Relaxed surfaces of ZrMn2 (P63/mmc)

Miller indices refer to the conventional cell with roughly a = 5.3 Å, c = 8.6 Å. A slab's termination, or an adsorbate's site, needn't be the most stable one. Unless it was free, the lattice is the bulk crystal's, which may come from another functional.

A (10-10) slab (16 Mn and 8 Zr atoms), relaxed in RPBE:
24
Lattice="5.1289 0 0 0 8.2281 0 0 0 22.3213" pbc="T T F"
Mn 0 6.171 7.411
Zr 2.564 4.623 7.568
Zr 2.564 7.719 7.568
Mn 1.309 2.057 8.34
Mn 3.82 2.057 8.34
Mn 0 4.128 8.969
Mn 0 8.214 8.969
Mn 1.306 6.171 9.683
Mn 3.823 6.171 9.683
Zr 2.564 0.528 10.413
Zr 2.564 3.586 10.413
Mn 0 2.057 10.535
Mn 2.564 6.171 11.786
Zr 0 4.642 11.909
Zr 0 7.7 11.909
Mn 1.258 2.057 12.638
Mn 3.871 2.057 12.638
Mn 2.564 0.012 13.351
Mn 2.564 4.102 13.351
Mn 1.254 6.171 13.981
Mn 3.875 6.171 13.981
Zr 0 0.509 14.754
Zr 0 3.605 14.754
Mn 2.564 2.057 14.91

A (10-10) slab with H added as an adsorbate (1 H, 32 Mn and 16 Zr atoms), relaxed in RPBE with the first 24 atoms held:
49
Lattice="5.1289 8.2281 0 -5.1289 8.2281 0 0 0 22.3213" pbc="T T F"
Mn 0 6.171 6.161
Mn 0 14.399 6.161
Zr -2.564 4.623 6.318
Zr 2.564 4.623 6.318
Zr -2.564 7.719 6.318
Zr 2.564 7.719 6.318
Mn -3.82 10.285 7.09
Mn -1.309 10.285 7.09
Mn 1.309 10.285 7.09
Mn 3.82 10.285 7.09
Mn 0 4.128 7.719
Mn 0 8.214 7.719
Mn 0 12.356 7.719
Mn 0 16.442 7.719
Mn -3.823 6.171 8.433
Mn -1.306 6.171 8.433
Mn 1.306 6.171 8.433
Mn 3.823 6.171 8.433
Zr -2.564 8.756 9.163
Zr 2.564 8.756 9.163
Zr -2.564 11.814 9.163
Zr 2.564 11.814 9.163
Mn 0 2.057 9.285
Mn 0 10.285 9.285
Mn -2.562 6.171 10.542
Mn 2.567 6.171 10.542
Zr 0.002 4.646 10.659
Zr 0.002 7.705 10.662
Zr 0.002 12.865 10.662
Zr 0.002 15.924 10.659
Mn -1.265 2.057 11.373
Mn 1.255 2.057 11.404
Mn -1.253 10.285 11.391
Mn 1.263 10.285 11.405
Mn -2.561 4.108 12.09
Mn 2.561 4.108 12.105
Mn -2.568 8.234 12.105
Mn 2.568 8.234 12.09
Mn -1.246 6.163 12.737
Mn 1.258 6.172 12.736
Mn -1.246 14.407 12.737
Mn 1.258 14.398 12.736
Zr -0.049 0.524 13.506
Zr -0.049 3.59 13.506
Zr 0.012 8.738 13.502
Zr 0.012 11.832 13.502
Mn -2.545 10.285 13.664
Mn 2.569 10.285 13.66
H -1.008 2.057 14.727

A (10-10) slab with H added as an adsorbate (1 H, 32 Mn and 16 Zr atoms), relaxed in RPBE with the first 24 atoms held:
49
Lattice="5.1289 8.2281 0 -5.1289 8.2281 0 0 0 22.3213" pbc="T T F"
Mn 0 6.171 6.161
Mn 0 14.399 6.161
Zr -2.564 4.623 6.318
Zr 2.564 4.623 6.318
Zr -2.564 7.719 6.318
Zr 2.564 7.719 6.318
Mn -3.82 10.285 7.09
Mn -1.309 10.285 7.09
Mn 1.309 10.285 7.09
Mn 3.82 10.285 7.09
Mn 0 4.128 7.719
Mn 0 8.214 7.719
Mn 0 12.356 7.719
Mn 0 16.442 7.719
Mn -3.823 6.171 8.433
Mn -1.306 6.171 8.433
Mn 1.306 6.171 8.433
Mn 3.823 6.171 8.433
Zr -2.564 8.756 9.163
Zr 2.564 8.756 9.163
Zr -2.564 11.814 9.163
Zr 2.564 11.814 9.163
Mn 0 2.057 9.285
Mn 0 10.285 9.285
Mn -2.555 6.17 10.542
Mn 2.555 6.17 10.542
Zr 0 7.702 10.645
Zr 0 12.87 10.65
Zr 0 15.928 10.649
Zr 0 4.639 10.655
Mn -1.257 2.048 11.382
Mn 1.257 2.048 11.382
Mn -1.256 10.291 11.381
Mn 1.256 10.291 11.381
Mn -2.56 8.249 12.097
Mn 2.56 8.249 12.097
Mn -2.57 12.325 12.1
Mn 2.57 12.325 12.1
Mn -1.26 14.4 12.714
Mn 1.26 14.4 12.714
Mn -1.264 6.176 12.753
Mn 1.264 6.176 12.753
Zr 0 0.494 13.499
Zr 0 3.572 13.48
Zr 0 8.733 13.489
Zr 0 11.844 13.499
Mn -2.561 10.281 13.651
Mn 2.561 10.281 13.651
H 0 6.448 14.015

A (10-10) slab with S added as an adsorbate (32 Mn, 1 S and 16 Zr atoms, net moment 0.9 μB), relaxed in RPBE with the first 24 atoms held:
49
Lattice="5.1289 8.2281 0 -5.1289 8.2281 0 0 0 22.3213" pbc="T T F"
Mn 0 6.171 6.161
Mn 0 14.399 6.161
Zr -2.564 4.623 6.318
Zr 2.564 4.623 6.318
Zr -2.564 7.719 6.318
Zr 2.564 7.719 6.318
Mn -3.82 10.285 7.09
Mn -1.309 10.285 7.09
Mn 1.309 10.285 7.09
Mn 3.82 10.285 7.09
Mn 0 4.128 7.719
Mn 0 8.214 7.719
Mn 0 12.356 7.719
Mn 0 16.442 7.719
Mn -3.823 6.171 8.433
Mn -1.306 6.171 8.433
Mn 1.306 6.171 8.433
Mn 3.823 6.171 8.433
Zr -2.564 8.756 9.163
Zr 2.564 8.756 9.163
Zr -2.564 11.814 9.163
Zr 2.564 11.814 9.163
Mn 0 2.057 9.285
Mn 0 10.285 9.285
Mn -2.57 6.171 10.532
Mn 2.57 6.171 10.532
Zr 0 4.641 10.649
Zr 0 7.701 10.649
Zr 0 12.877 10.667
Zr 0 15.922 10.667
Mn -1.254 2.053 11.388
Mn 1.254 2.053 11.388
Mn -1.254 10.289 11.388
Mn 1.254 10.289 11.388
Mn -2.575 8.249 12.093
Mn 2.575 8.249 12.093
Mn -2.554 12.321 12.093
Mn 2.554 12.321 12.093
Mn -3.83 6.171 12.736
Mn -1.259 6.171 12.703
Mn 1.259 6.171 12.703
Mn 3.83 6.171 12.736
Zr 0 3.602 13.492
Zr 0 8.74 13.492
Zr 0 0.432 13.575
Zr 0 11.91 13.575
Mn -2.564 10.285 13.654
Mn 2.564 10.285 13.654
S 0 14.399 14.644

A (10-10) slab with S added as an adsorbate (32 Mn, 1 S and 16 Zr atoms, net moment 0.8 μB), relaxed in RPBE with the first 24 atoms held:
49
Lattice="5.1289 8.2281 0 -5.1289 8.2281 0 0 0 22.3213" pbc="T T F"
Mn 0 6.171 6.161
Mn 0 14.399 6.161
Zr -2.564 4.623 6.318
Zr 2.564 4.623 6.318
Zr -2.564 7.719 6.318
Zr 2.564 7.719 6.318
Mn -3.82 10.285 7.09
Mn -1.309 10.285 7.09
Mn 1.309 10.285 7.09
Mn 3.82 10.285 7.09
Mn 0 4.128 7.719
Mn 0 8.214 7.719
Mn 0 12.356 7.719
Mn 0 16.442 7.719
Mn -3.823 6.171 8.433
Mn -1.306 6.171 8.433
Mn 1.306 6.171 8.433
Mn 3.823 6.171 8.433
Zr -2.564 8.756 9.163
Zr 2.564 8.756 9.163
Zr -2.564 11.814 9.163
Zr 2.564 11.814 9.163
Mn 0 2.057 9.285
Mn 0 10.285 9.285
Mn -2.562 6.172 10.533
Mn 2.567 6.17 10.533
Zr 0.001 4.642 10.663
Zr 0.001 7.706 10.651
Zr 0.001 12.864 10.651
Zr 0.001 15.929 10.663
Mn -1.258 2.057 11.39
Mn 1.258 2.057 11.396
Mn -1.25 10.285 11.376
Mn 1.266 10.285 11.404
Mn -2.569 8.242 12.092
Mn 2.569 8.239 12.087
Mn -2.569 12.328 12.092
Mn 2.569 12.331 12.087
Mn -1.247 6.176 12.719
Mn 1.261 6.185 12.721
Mn -1.247 14.394 12.719
Mn 1.261 14.385 12.721
Zr 0.009 8.734 13.5
Zr 0.009 11.837 13.5
Zr -0.055 0.485 13.552
Zr -0.055 3.629 13.552
Mn -2.538 10.285 13.638
Mn 2.547 10.285 13.658
S -1.001 2.057 15.359

A (10-10) slab (32 Mn and 16 Zr atoms), relaxed in RPBE with the first 24 atoms held:
48
Lattice="5.1289 8.2281 0 -5.1289 8.2281 0 0 0 22.3213" pbc="T T F"
Mn 0 6.171 6.161
Mn 0 14.399 6.161
Zr -2.564 4.623 6.318
Zr 2.564 4.623 6.318
Zr -2.564 7.719 6.318
Zr 2.564 7.719 6.318
Mn -3.82 10.285 7.09
Mn -1.309 10.285 7.09
Mn 1.309 10.285 7.09
Mn 3.82 10.285 7.09
Mn 0 4.128 7.719
Mn 0 8.214 7.719
Mn 0 12.356 7.719
Mn 0 16.442 7.719
Mn -3.823 6.171 8.433
Mn -1.306 6.171 8.433
Mn 1.306 6.171 8.433
Mn 3.823 6.171 8.433
Zr -2.564 8.756 9.163
Zr 2.564 8.756 9.163
Zr -2.564 11.814 9.163
Zr 2.564 11.814 9.163
Mn 0 2.057 9.285
Mn 0 10.285 9.285
Mn -2.563 6.171 10.531
Mn 2.563 6.171 10.531
Zr 0 4.64 10.654
Zr 0 7.702 10.654
Zr 0 12.871 10.654
Zr 0 15.928 10.654
Mn -1.258 2.056 11.385
Mn 1.258 2.056 11.385
Mn -1.258 10.286 11.385
Mn 1.258 10.286 11.385
Mn -2.564 8.244 12.101
Mn 2.564 8.244 12.101
Mn -2.565 12.326 12.101
Mn 2.565 12.326 12.101
Mn -1.257 6.171 12.734
Mn 1.257 6.171 12.734
Mn -1.254 14.399 12.725
Mn 1.254 14.399 12.725
Zr 0 0.51 13.497
Zr 0 3.608 13.5
Zr 0 8.734 13.5
Zr 0 11.832 13.497
Mn -2.564 10.285 13.665
Mn 2.564 10.285 13.665

A (10-10) slab with C added as an adsorbate (1 C, 16 Mn and 8 Zr atoms, net moment 2.3 μB), relaxed in RPBE with the first 12 atoms held:
25
Lattice="5.1289 0 0 0 8.2281 0 0 0 22.3213" pbc="T T F"
Mn 0 6.171 6.161
Zr 2.564 4.623 6.318
Zr 2.564 7.719 6.318
Mn 1.309 2.057 7.09
Mn 3.82 2.057 7.09
Mn 0 4.128 7.719
Mn 0 8.214 7.719
Mn 1.306 6.171 8.433
Mn 3.823 6.171 8.433
Zr 2.564 0.528 9.163
Zr 2.564 3.586 9.163
Mn 0 2.057 9.285
Mn 2.564 6.171 10.493
Zr 0 4.65 10.647
Zr 0 7.692 10.647
Mn 1.25 2.057 11.425
Mn 3.878 2.057 11.425
Mn 2.564 0.006 12.107
Mn 2.564 4.108 12.107
Mn 1.298 6.171 12.648
Mn 3.831 6.171 12.648
Zr 0 0.288 13.592
Zr 0 3.826 13.592
Mn 2.564 2.057 13.676
C 0 6.171 13.964

A (10-10) slab (16 Mn and 8 Zr atoms), relaxed in RPBE with the first 12 atoms held:
24
Lattice="5.1289 0 0 0 8.2281 0 0 0 22.3213" pbc="T T F"
Mn 0 6.171 6.161
Zr 2.564 4.623 6.318
Zr 2.564 7.719 6.318
Mn 1.309 2.057 7.09
Mn 3.82 2.057 7.09
Mn 0 4.128 7.719
Mn 0 8.214 7.719
Mn 1.306 6.171 8.433
Mn 3.823 6.171 8.433
Zr 2.564 0.528 9.163
Zr 2.564 3.586 9.163
Mn 0 2.057 9.285
Mn 2.564 6.171 10.534
Zr 0 4.642 10.655
Zr 0 7.7 10.655
Mn 1.258 2.057 11.387
Mn 3.871 2.057 11.387
Mn 2.564 0.015 12.099
Mn 2.564 4.099 12.099
Mn 1.255 6.171 12.731
Mn 3.874 6.171 12.731
Zr 0 0.508 13.501
Zr 0 3.606 13.501
Mn 2.564 2.057 13.661

A (10-10) slab with H added as an adsorbate (1 H, 32 Mn and 16 Zr atoms, net moment 1.2 μB), relaxed in r2SCAN with the first 24 atoms held:
49
Lattice="5.3054 8.3839 0 -5.3054 8.3839 0 0 0 22.5553" pbc="T T F"
Mn -2.653 6.288 6.173
Mn 2.653 6.288 6.173
Zr 0 4.775 6.443
Zr 0 7.8 6.443
Zr 0 13.159 6.443
Zr 0 16.184 6.443
Mn -1.29 2.096 7.035
Mn 1.29 2.096 7.035
Mn -1.29 10.48 7.035
Mn 1.29 10.48 7.035
Mn -2.653 4.201 7.816
Mn 2.653 4.201 7.816
Mn -2.653 8.375 7.816
Mn 2.653 8.375 7.816
Mn -1.308 6.288 8.538
Mn 1.308 6.288 8.538
Mn -1.308 14.672 8.538
Mn 1.308 14.672 8.538
Zr 0 0.572 9.201
Zr 0 3.62 9.201
Zr 0 8.956 9.201
Zr 0 12.004 9.201
Mn -2.653 10.48 9.337
Mn 2.653 10.48 9.337
Mn 0 6.289 10.716
Mn 0 14.671 10.716
Zr -2.654 4.77 10.866
Zr 2.656 4.763 10.858
Zr -2.649 7.813 10.858
Zr 2.651 7.806 10.866
Mn -3.968 10.48 11.497
Mn -1.349 10.48 11.529
Mn 1.345 10.48 11.512
Mn 3.957 10.48 11.51
Mn -0.001 0.009 12.233
Mn -0.001 4.183 12.233
Mn 0.003 8.39 12.252
Mn 0.003 12.57 12.252
Mn -3.946 6.306 13.005
Mn -1.35 6.29 13.009
Mn 1.359 6.27 13.005
Mn 3.955 6.286 13.009
Zr -2.688 9.01 13.618
Zr 2.653 9.004 13.606
Zr -2.688 11.95 13.618
Zr 2.653 11.956 13.606
Mn -0.004 2.096 13.893
Mn 0.015 10.48 13.879
H -3.608 10.48 14.851

A (10-10) slab with H added as an adsorbate (1 H, 32 Mn and 16 Zr atoms, net moment 0.3 μB), relaxed in r2SCAN with the first 24 atoms held:
49
Lattice="5.3054 8.3839 0 -5.3054 8.3839 0 0 0 22.5553" pbc="T T F"
Mn -2.653 6.288 6.173
Mn 2.653 6.288 6.173
Zr 0 4.775 6.443
Zr 0 7.8 6.443
Zr 0 13.159 6.443
Zr 0 16.184 6.443
Mn -1.29 2.096 7.035
Mn 1.29 2.096 7.035
Mn -1.29 10.48 7.035
Mn 1.29 10.48 7.035
Mn -2.653 4.201 7.816
Mn 2.653 4.201 7.816
Mn -2.653 8.375 7.816
Mn 2.653 8.375 7.816
Mn -1.308 6.288 8.538
Mn 1.308 6.288 8.538
Mn -1.308 14.672 8.538
Mn 1.308 14.672 8.538
Zr 0 0.572 9.201
Zr 0 3.62 9.201
Zr 0 8.956 9.201
Zr 0 12.004 9.201
Mn -2.653 10.48 9.337
Mn 2.653 10.48 9.337
Mn 0.005 6.286 10.729
Mn -0.005 14.67 10.729
Zr 2.653 7.813 10.83
Zr -2.653 4.764 10.87
Zr 2.653 4.77 10.857
Zr -2.653 7.807 10.865
Mn -3.961 10.478 11.513
Mn -1.345 10.478 11.513
Mn 1.346 10.48 11.514
Mn 3.959 10.48 11.514
Mn -0.003 0.01 12.243
Mn 0.003 8.394 12.243
Mn 0.01 4.184 12.258
Mn -0.01 12.568 12.258
Mn -3.962 6.286 13.023
Mn -1.343 6.286 13.023
Mn 1.377 6.304 13.005
Mn 3.928 6.304 13.005
Zr 2.653 8.936 13.619
Zr -2.653 9.003 13.604
Zr 2.653 11.95 13.603
Zr -2.653 11.957 13.607
Mn -0.005 2.084 13.882
Mn 0.005 10.468 13.882
H 2.653 6.806 14.232

A (10-10) slab with S added as an adsorbate (32 Mn, 1 S and 16 Zr atoms, net moment 0.3 μB), relaxed in r2SCAN with the first 24 atoms held:
49
Lattice="5.3054 8.3839 0 -5.3054 8.3839 0 0 0 22.5553" pbc="T T F"
Mn -2.653 6.288 6.173
Mn 2.653 6.288 6.173
Zr 0 4.775 6.443
Zr 0 7.8 6.443
Zr 0 13.159 6.443
Zr 0 16.184 6.443
Mn -1.29 2.096 7.035
Mn 1.29 2.096 7.035
Mn -1.29 10.48 7.035
Mn 1.29 10.48 7.035
Mn -2.653 4.201 7.816
Mn 2.653 4.201 7.816
Mn -2.653 8.375 7.816
Mn 2.653 8.375 7.816
Mn -1.308 6.288 8.538
Mn 1.308 6.288 8.538
Mn -1.308 14.672 8.538
Mn 1.308 14.672 8.538
Zr 0 0.572 9.201
Zr 0 3.62 9.201
Zr 0 8.956 9.201
Zr 0 12.004 9.201
Mn -2.653 10.48 9.337
Mn 2.653 10.48 9.337
Mn -0.001 6.288 10.711
Mn -0.001 14.672 10.711
Zr -2.654 4.77 10.862
Zr 2.654 4.761 10.859
Zr -2.651 7.815 10.859
Zr 2.651 7.806 10.862
Mn -3.956 10.48 11.518
Mn -1.348 10.48 11.522
Mn 1.347 10.48 11.507
Mn 3.964 10.48 11.531
Mn -0.002 0.01 12.225
Mn -0.002 4.182 12.225
Mn -0.004 8.39 12.241
Mn -0.004 12.57 12.241
Mn -3.951 6.299 12.995
Mn -1.351 6.281 13.004
Mn 1.355 6.277 12.994
Mn 3.954 6.295 13.004
Zr 2.637 9.004 13.602
Zr 2.637 11.955 13.602
Zr -2.707 8.976 13.668
Zr -2.707 11.984 13.668
Mn -0.02 2.096 13.9
Mn 0.009 10.48 13.862
S -3.63 10.48 15.514

A (10-10) slab (32 Mn and 16 Zr atoms, net moment 0.2 μB), relaxed in r2SCAN with the first 24 atoms held:
48
Lattice="5.3054 8.3839 0 -5.3054 8.3839 0 0 0 22.5553" pbc="T T F"
Mn -2.653 6.288 6.173
Mn 2.653 6.288 6.173
Zr 0 4.775 6.443
Zr 0 7.8 6.443
Zr 0 13.159 6.443
Zr 0 16.184 6.443
Mn -1.29 2.096 7.035
Mn 1.29 2.096 7.035
Mn -1.29 10.48 7.035
Mn 1.29 10.48 7.035
Mn -2.653 4.201 7.816
Mn 2.653 4.201 7.816
Mn -2.653 8.375 7.816
Mn 2.653 8.375 7.816
Mn -1.308 6.288 8.538
Mn 1.308 6.288 8.538
Mn -1.308 14.672 8.538
Mn 1.308 14.672 8.538
Zr 0 0.572 9.201
Zr 0 3.62 9.201
Zr 0 8.956 9.201
Zr 0 12.004 9.201
Mn -2.653 10.48 9.337
Mn 2.653 10.48 9.337
Mn 0.004 6.288 10.718
Mn -0.005 14.672 10.718
Zr -2.653 4.766 10.849
Zr -2.653 7.81 10.849
Zr 2.652 4.765 10.866
Zr 2.652 7.811 10.866
Mn -3.96 10.469 11.517
Mn -1.346 10.469 11.517
Mn 1.345 10.491 11.517
Mn 3.96 10.491 11.517
Mn -0.005 0.009 12.242
Mn 0.004 4.182 12.242
Mn 0.005 8.393 12.242
Mn -0.005 12.567 12.242
Mn -3.934 6.288 13.005
Mn -1.373 6.289 13.005
Mn 1.349 6.288 13.025
Mn 3.956 6.287 13.025
Zr -2.653 8.942 13.628
Zr 2.652 9.012 13.598
Zr -2.653 11.947 13.598
Zr 2.652 12.018 13.627
Mn 0 2.096 13.884
Mn 0 10.48 13.885

A (10-10) slab (32 Mn and 16 Zr atoms), relaxed in r2SCAN:
48
Lattice="5.3054 0 0 0 8.3839 0 0 0 31.5197" pbc="T T F"
Mn 2.653 6.288 7.42
Zr 0 4.815 7.701
Zr 0 7.761 7.701
Mn 1.304 2.096 8.289
Mn 4.002 2.096 8.289
Mn 2.653 4.205 9.058
Mn 2.653 8.371 9.058
Mn 1.307 6.288 9.793
Mn 3.998 6.288 9.793
Zr 0 0.569 10.448
Zr 0 3.622 10.448
Mn 2.653 2.096 10.577
Mn 0 6.288 11.973
Zr 2.653 4.776 12.107
Zr 2.653 7.8 12.107
Mn 1.342 2.096 12.736
Mn 3.963 2.096 12.736
Mn 0 4.195 13.518
Mn 0 8.381 13.518
Mn 1.343 6.288 14.296
Mn 3.963 6.288 14.296
Zr 2.653 0.578 14.936
Zr 2.653 3.614 14.936
Mn 0 2.096 15.057
Mn 2.653 6.288 16.463
Zr 0 4.77 16.584
Zr 0 7.806 16.584
Mn 1.31 2.096 17.224
Mn 3.995 2.096 17.224
Mn 2.653 0.003 18.001
Mn 2.653 4.189 18.001
Mn 1.311 6.288 18.784
Mn 3.995 6.288 18.784
Zr 0 0.584 19.413
Zr 0 3.608 19.413
Mn 2.653 2.096 19.547
Mn 0 6.288 20.943
Zr 2.653 4.761 21.072
Zr 2.653 7.815 21.072
Mn 1.346 2.096 21.727
Mn 3.96 2.096 21.727
Mn 0 0.013 22.461
Mn 0 4.179 22.461
Mn 1.349 6.288 23.23
Mn 3.956 6.288 23.23
Zr 2.653 0.622 23.82
Zr 2.653 3.57 23.82
Mn 0 2.096 24.1

A (11-22) slab (48 Mn and 24 Zr atoms), relaxed in r2SCAN:
72
Lattice="8.9644 0 0 0 9.9216 0 0 0 28.4495" pbc="T T F"
Mn 2.987 6.018 7.472
Zr 7.491 4.735 8.385
Zr 5.909 9.638 8.397
Mn 3.622 1.658 8.592
Mn 8.26 1.745 8.612
Mn 4.519 4.224 8.639
Mn 8.937 9.125 8.631
Mn 0.804 6.595 8.655
Mn 5.244 6.733 8.69
Zr 1.397 3.79 8.949
Zr 3.075 8.696 8.931
Mn 6.045 2.446 9.728
Mn 7.405 7.416 9.774
Zr 1.421 1.2 10.577
Zr 3.066 6.166 10.569
Mn 3.697 3.194 10.849
Mn 8.19 3.197 10.822
Mn 4.495 0.689 10.852
Mn 8.946 5.652 10.87
Mn 0.786 8.149 10.886
Mn 5.259 8.165 10.858
Zr 7.53 0.223 11.173
Zr 5.92 5.185 11.186
Mn 1.535 3.913 11.973
Mn 2.944 8.87 11.977
Zr 5.901 2.617 12.784
Zr 7.548 7.583 12.787
Mn 0.006 2.132 13.097
Mn 3.702 4.592 13.089
Mn 8.184 4.611 13.125
Mn 4.478 7.092 13.106
Mn 0.786 9.561 13.093
Mn 5.261 9.58 13.123
Zr 3.067 1.645 13.405
Zr 1.417 6.6 13.41
Mn 7.427 0.364 14.221
Mn 6.019 5.318 14.228
Zr 1.415 4.036 15.044
Zr 3.065 9.003 15.04
Mn 5.262 1.07 15.325
Mn 8.185 6.023 15.326
Mn 0.004 8.511 15.343
Mn 0.78 1.089 15.36
Mn 4.476 3.55 15.352
Mn 3.697 6.042 15.357
Zr 7.545 3.064 15.666
Zr 5.898 8.019 15.662
Mn 2.947 1.768 16.477
Mn 1.539 6.733 16.472
Zr 7.526 0.497 17.263
Zr 5.916 5.458 17.276
Mn 4.501 0.029 17.58
Mn 0.786 2.488 17.6
Mn 5.256 2.485 17.627
Mn 8.951 4.993 17.597
Mn 8.188 7.438 17.592
Mn 3.696 7.454 17.563
Zr 3.061 4.481 17.873
Zr 1.416 9.437 17.881
Mn 7.401 3.236 18.721
Mn 6.042 8.187 18.675
Zr 3.084 1.892 19.5
Zr 1.407 6.907 19.518
Mn 8.928 1.457 19.811
Mn 5.186 3.936 19.838
Mn 4.51 6.478 19.819
Mn 8.202 8.87 19.76
Mn 3.678 9.008 19.795
Mn 0.859 4.024 19.857
Zr 5.958 0.948 20.063
Zr 7.538 5.965 20.052
Mn 1.494 9.586 20.978

A (10-13) slab (80 Mn and 40 Zr atoms), relaxed in r2SCAN:
120
Lattice="10.4167 0 0 2.3104 16.0593 0 0 0 26.9179" pbc="T T F"
Mn 2.541 1.751 7.634
Mn 2.282 14.005 7.734
Mn 7.485 14.014 7.71
Zr 10.084 10.035 8.416
Zr 4.932 10.101 8.444
Mn 6.369 7.294 8.518
Mn 1.128 7.362 8.494
Zr 2.373 4.503 8.638
Mn 3.679 7.195 8.576
Mn 8.927 7.312 8.561
Zr 7.718 4.533 8.701
Mn 2.389 11.639 8.723
Mn 7.602 11.677 8.731
Zr 5.151 2.747 8.828
Zr 10.346 2.689 8.913
Mn 3.441 15.964 8.943
Mn 8.656 15.997 8.918
Zr 4.928 13.296 9.006
Zr 10.138 13.256 9.002
Mn 6.167 16.013 8.977
Mn 11.349 15.987 8.95
Mn 2.324 9.236 9.682
Mn 7.532 9.248 9.681
Mn 10.235 5.5 9.826
Mn 5.055 5.551 9.888
Mn 7.698 1.963 10.115
Mn 2.449 1.909 10.186
Zr 2.175 13.936 10.761
Zr 7.388 13.952 10.758
Zr 4.877 8.467 10.935
Mn 3.648 11.241 10.909
Mn 6.147 11.245 10.851
Mn 8.858 11.242 10.913
Mn 11.359 11.233 10.871
Zr 10.088 8.476 10.968
Mn 4.817 15.562 11.106
Mn 10.024 15.578 11.093
Mn 3.68 3.826 11.228
Zr 2.43 6.591 11.178
Zr 7.653 6.597 11.183
Mn 1.156 3.834 11.291
Mn 8.895 3.795 11.327
Mn 6.368 3.868 11.262
Zr 10.349 1.141 11.433
Zr 5.132 1.171 11.399
Mn 4.826 13.163 12.046
Mn 10.035 13.167 12.036
Mn 2.304 9.484 12.266
Mn 7.516 9.494 12.267
Mn 10.208 5.833 12.448
Mn 4.996 5.824 12.465
Zr 7.574 1.78 13.139
Zr 2.382 1.783 13.157
Zr 2.18 12.359 13.342
Zr 7.39 12.358 13.331
Mn 3.465 15.129 13.281
Mn 8.671 15.135 13.265
Mn 11.349 15.145 13.287
Mn 6.146 15.153 13.272
Mn 5.002 3.416 13.435
Mn 10.23 3.407 13.48
Mn 6.192 7.737 13.628
Mn 11.395 7.729 13.643
Mn 3.66 7.753 13.634
Zr 4.946 10.523 13.573
Zr 10.152 10.524 13.585
Mn 8.871 7.747 13.65
Zr 2.433 5.04 13.759
Zr 7.657 5.043 13.777
Mn 5.024 0.99 14.467
Mn 10.236 0.999 14.45
Mn 4.822 13.398 14.649
Mn 10.026 13.388 14.649
Mn 2.299 9.72 14.869
Mn 7.507 9.715 14.879
Zr 4.882 5.682 15.482
Zr 10.1 5.652 15.517
Mn 3.659 2.988 15.624
Mn 6.336 3.027 15.588
Zr 2.385 0.232 15.737
Zr 7.579 0.226 15.732
Mn 1.135 2.996 15.687
Mn 8.864 2.955 15.654
Mn 2.308 7.32 15.809
Mn 7.517 7.304 15.822
Zr 7.454 14.406 15.947
Mn 3.477 11.64 16.005
Mn 6.183 11.649 16.045
Mn 8.684 11.64 16.003
Zr 2.248 14.414 15.98
Mn 11.395 11.638 16.064
Zr 4.95 8.946 16.153
Zr 10.154 8.93 16.157
Mn 2.365 4.914 16.73
Mn 7.533 4.859 16.801
Mn 10.177 1.272 17.027
Mn 4.996 1.322 17.089
Mn 4.801 13.645 17.232
Mn 10.009 13.634 17.236
Mn 11.374 6.869 17.938
Zr 2.197 9.586 17.909
Zr 7.403 9.627 17.914
Zr 4.886 4.133 18.003
Mn 3.684 6.918 17.972
Mn 6.193 6.895 17.965
Mn 8.886 6.885 17.997
Zr 10.081 4.076 18.087
Zr 7.515 2.29 18.215
Mn 4.734 11.242 18.191
Mn 9.94 11.205 18.183
Zr 2.442 2.32 18.278
Mn 3.447 15.686 18.339
Mn 5.999 15.52 18.421
Mn 8.617 15.57 18.354
Mn 11.174 15.588 18.397
Zr 2.194 12.782 18.471
Zr 7.453 12.846 18.497
Mn 4.842 8.876 19.181
Mn 10.056 8.868 19.205
Mn 2.275 5.072 19.281
